Relaxed crystal structures

Bi2Sc4N3 (P-3m1), relaxed in r2SCAN:
{"group": "P-3m1", "cell": {"a": 3.274, "c": 16.709}, "sites": [["N", "1a", 0, 0, 0], ["Sc", "2d", "1/3", "2/3", 0.0743], ["N", "2d", "2/3", "1/3", 0.1573], ["Sc", "2c", 0, 0, 0.2232], ["Bi", "2d", "1/3", "2/3", 0.3769]]}

Pb2Sc4N3 (P-3m1), relaxed in r2SCAN:
{"group": "P-3m1", "cell": {"a": 3.249, "c": 16.515}, "sites": [["N", "1a", 0, 0, 0], ["Sc", "2d", "1/3", "2/3", 0.0755], ["N", "2d", "2/3", "1/3", 0.1596], ["Sc", "2c", 0, 0, 0.2271], ["Pb", "2d", "1/3", "2/3", 0.3923]]}

Hg2Sc4N3 (P-3m1), relaxed in r2SCAN:
{"group": "P-3m1", "cell": {"a": 3.229, "c": 14.777}, "sites": [["N", "1a", 0, 0, 0], ["Sc", "2d", "1/3", "2/3", 0.0848], ["N", "2d", "2/3", "1/3", 0.1786], ["Sc", "2c", 0, 0, 0.255], ["Hg", "2d", "1/3", "2/3", 0.4149]]}

Sc4Hg2C3 (P-3m1), no spin, relaxed in r2SCAN:
{"group": "P-3m1", "cell": {"a": 3.36, "c": 15.197}, "sites": [["C", "1a", 0, 0, 0], ["Sc", "2d", "1/3", "2/3", 0.088], ["C", "2d", "2/3", "1/3", 0.186], ["Sc", "2c", 0, 0, 0.2526], ["Hg", "2d", "1/3", "2/3", 0.4175]]}

Sc7Hg2B12 (P-3m1), relaxed in r2SCAN:
{"group": "P-3m1", "cell": {"a": 3.162, "c": 28.372}, "sites": [["Sc", "1a", 0, 0, 0], ["B", "2d", "1/3", "2/3", 0.062], ["B", "2d", "2/3", "1/3", 0.062], ["Sc", "2c", 0, 0, 0.1241], ["B", "2d", "1/3", "2/3", 0.1862], ["B", "2d", "2/3", "1/3", 0.1861], ["Sc", "2c", 0, 0, 0.2477], ["B", "2d", "1/3", "2/3", 0.3107], ["B", "2d", "2/3", "1/3", 0.311], ["Sc", "2c", 0, 0, 0.3699], ["Hg", "2d", "1/3", "2/3", 0.4549]]}

Sc7Hg2B12 (P-3m1), relaxed in PBEsol:
{"group": "P-3m1", "cell": {"a": 3.141, "c": 28.07}, "sites": [["Sc", "1a", 0, 0, 0], ["B", "2d", "1/3", "2/3", 0.0619], ["B", "2d", "2/3", "1/3", 0.062], ["Sc", "2c", 0, 0, 0.124], ["B", "2d", "1/3", "2/3", 0.186], ["B", "2d", "2/3", "1/3", 0.1859], ["Sc", "2c", 0, 0, 0.2475], ["B", "2d", "1/3", "2/3", 0.3104], ["B", "2d", "2/3", "1/3", 0.3106], ["Sc", "2c", 0, 0, 0.3697], ["Hg", "2d", "1/3", "2/3", 0.4551]]}

Sc2TlB3 (P-3m1), relaxed in r2SCAN:
{"group": "P-3m1", "cell": {"a": 3.202, "c": 18.205}, "sites": [["B", "2d", "1/3", "2/3", 0], ["Sc", "2c", 0, 0, 0.0956], ["B", "2d", "1/3", "2/3", 0.1937], ["B", "2d", "2/3", "1/3", 0.1943], ["Sc", "2c", 0, 0, 0.2837], ["Tl", "2d", "1/3", "2/3", 0.4256]]}

Sc2TlB3 (P-6m2), relaxed in r2SCAN:
{"group": "P-6m2", "cell": {"a": 3.197, "c": 18.382}, "sites": [["B", "1c", "1/3", "2/3", 0], ["B", "1e", "2/3", "1/3", 0], ["Sc", "2g", 0, 0, 0.0948], ["B", "2h", "1/3", "2/3", 0.1918], ["B", "2i", "2/3", "1/3", 0.1923], ["Sc", "2g", 0, 0, 0.2818], ["Tl", "2h", "1/3", "2/3", 0.4208]]}

Sc9Tl2B16 (P-6m2), relaxed in r2SCAN:
{"group": "P-6m2", "cell": {"a": 3.164, "c": 36.084}, "sites": [["Sc", "1a", 0, 0, 0], ["B", "2h", "1/3", "2/3", 0.0487], ["B", "2i", "2/3", "1/3", 0.0487], ["Sc", "2g", 0, 0, 0.0976], ["B", "2h", "1/3", "2/3", 0.1462], ["B", "2i", "2/3", "1/3", 0.1462], ["Sc", "2g", 0, 0, 0.1952], ["B", "2h", "1/3", "2/3", 0.2438], ["B", "2i", "2/3", "1/3", 0.2438], ["Sc", "2g", 0, 0, 0.2925], ["B", "2h", "1/3", "2/3", 0.3418], ["B", "2i", "2/3", "1/3", 0.342], ["Sc", "2g", 0, 0, 0.3883], ["Tl", "2h", "1/3", "2/3", 0.4594]]}

Sc4TlPbB6 (P3m1), relaxed in r2SCAN:
{"group": "P3m1", "cell": {"a": 3.202, "c": 18.55}, "sites": [["B", "1b", "1/3", "2/3", -0.0001], ["B", "1c", "2/3", "1/3", 0], ["Sc", "1a", 0, 0, 0.0943], ["Sc", "1a", 0, 0, 0.906], ["B", "1b", "1/3", "2/3", 0.1901], ["B", "1c", "2/3", "1/3", 0.1904], ["B", "1b", "1/3", "2/3", 0.8101], ["B", "1c", "2/3", "1/3", 0.8095], ["Sc", "1a", 0, 0, 0.2798], ["Sc", "1a", 0, 0, 0.7203], ["Tl", "1b", "1/3", "2/3", 0.4168], ["Pb", "1b", "1/3", "2/3", 0.58]]}

Sc11Tl2B20 (P-6m2), relaxed in r2SCAN:
{"group": "P-6m2", "cell": {"a": 3.16, "c": 43.136}, "sites": [["Sc", "1a", 0, 0, 0], ["B", "2h", "1/3", "2/3", 0.0408], ["B", "2i", "2/3", "1/3", 0.0408], ["Sc", "2g", 0, 0, 0.0816], ["B", "2h", "1/3", "2/3", 0.1224], ["B", "2i", "2/3", "1/3", 0.1224], ["Sc", "2g", 0, 0, 0.1632], ["B", "2h", "1/3", "2/3", 0.2039], ["B", "2i", "2/3", "1/3", 0.2039], ["Sc", "2g", 0, 0, 0.2449], ["B", "2h", "1/3", "2/3", 0.2856], ["B", "2i", "2/3", "1/3", 0.2856], ["Sc", "2g", 0, 0, 0.3264], ["B", "2h", "1/3", "2/3", 0.3676], ["B", "2i", "2/3", "1/3", 0.3678], ["Sc", "2g", 0, 0, 0.4064], ["Tl", "2h", "1/3", "2/3", 0.4661]]}
